Relaxed point defects in CuGe2P3 (Cc)

Each is one defect in a periodic cell, named by the atoms that it adds and removes. Nearby atoms may have rearranged, and its site needn't be the most stable one. Unless it was free, the lattice is the bulk crystal's, which may come from another functional.

Ga in place of one Ge atom (Cu16GaGe31P48, charge -1), relaxed in r2SCAN:
96
Lattice="-13.0709 0 -0.004 -6.5354 11.3484 -0.002 4.3113 0 -12.3686" pbc="T T T"
P -8.837 0.882 -10.126
P -2.304 0.879 -10.127
P -8.685 4.742 -10.06
P -2.145 4.735 -10.053
P -12.093 6.556 -10.127
P -5.56 6.568 -10.131
P -11.945 10.414 -10.059
P -5.406 10.422 -10.057
P -5.551 2.866 -10.036
P 0.998 2.869 -10.046
P -2.271 8.53 -10.041
P -8.808 8.555 -10.042
Ge -6.702 0.92 -9.345
Ge -0.136 0.955 -9.35
Ga -9.806 2.81 -9.321
Ge -3.276 2.809 -9.327
Cu -6.564 4.726 -9.292
Cu -0.036 4.717 -9.285
Ge -9.919 6.598 -9.349
Ge -3.404 6.601 -9.336
Ge -13.069 8.486 -9.332
Ge -6.535 8.495 -9.331
Cu -9.839 10.391 -9.285
Cu -3.293 10.378 -9.288
P -6.496 0.938 -6.972
P 0.054 0.931 -6.975
P -9.879 2.808 -6.951
P -3.344 2.803 -6.953
P -13.165 4.787 -7.038
P -6.649 4.782 -7.044
P -9.759 6.601 -6.975
P -3.222 6.596 -6.969
P -13.151 8.48 -6.958
P -6.613 8.481 -6.957
P -16.45 10.465 -7.046
P -9.913 10.46 -7.041
Cu -10.912 0.958 -6.185
Cu -4.381 0.959 -6.2
Ge -7.642 2.863 -6.228
Ge -1.072 2.86 -6.234
Ge -10.998 4.723 -6.234
Ge -4.49 4.737 -6.241
Cu -14.178 6.63 -6.201
Cu -7.644 6.633 -6.201
Ge -10.881 8.529 -6.237
Ge -4.342 8.533 -6.235
Ge -14.285 10.423 -6.248
Ge -7.747 10.422 -6.248
P -4.449 0.887 -3.951
P -14.254 6.561 -3.951
P -7.718 6.558 -3.951
P -10.993 0.881 -3.938
P -7.689 2.866 -3.857
P -1.158 2.866 -3.859
P -10.838 4.745 -3.87
P -4.297 4.735 -3.874
P -10.962 8.541 -3.864
P -4.427 8.534 -3.862
P -14.104 10.417 -3.88
P -7.567 10.419 -3.879
Ge -8.83 0.934 -3.141
Ge -2.292 0.934 -3.134
Ge -11.959 2.814 -3.127
Ge -5.427 2.81 -3.135
Cu -8.721 4.714 -3.101
Cu -2.183 4.714 -3.1
Ge -12.095 6.608 -3.143
Ge -5.558 6.6 -3.141
Ge -15.227 8.488 -3.141
Ge -8.689 8.488 -3.143
Cu -11.989 10.391 -3.106
Cu -5.455 10.38 -3.106
P -15.33 4.776 -0.854
P -8.8 4.781 -0.852
P -18.6 10.446 -0.867
P -12.062 10.46 -0.856
P -8.647 0.929 -0.776
P -2.103 0.931 -0.771
P -12.051 2.8 -0.757
P -5.501 2.801 -0.774
P -11.914 6.604 -0.787
P -5.376 6.595 -0.776
P -15.305 8.474 -0.77
P -8.771 8.476 -0.772
Ge -16.442 10.411 -0.053
Ge -9.898 10.417 -0.051
Cu -13.058 0.938 -0.01
Cu -6.531 0.957 -0.009
Ge -9.782 2.859 -0.037
Ge -3.245 2.859 -0.021
Ge -13.171 4.749 -0.028
Ge -6.637 4.732 -0.048
Cu -16.331 6.625 -0.01
Cu -9.8 6.631 -0.013
Ge -13.036 8.535 -0.044
Ge -6.503 8.528 -0.042
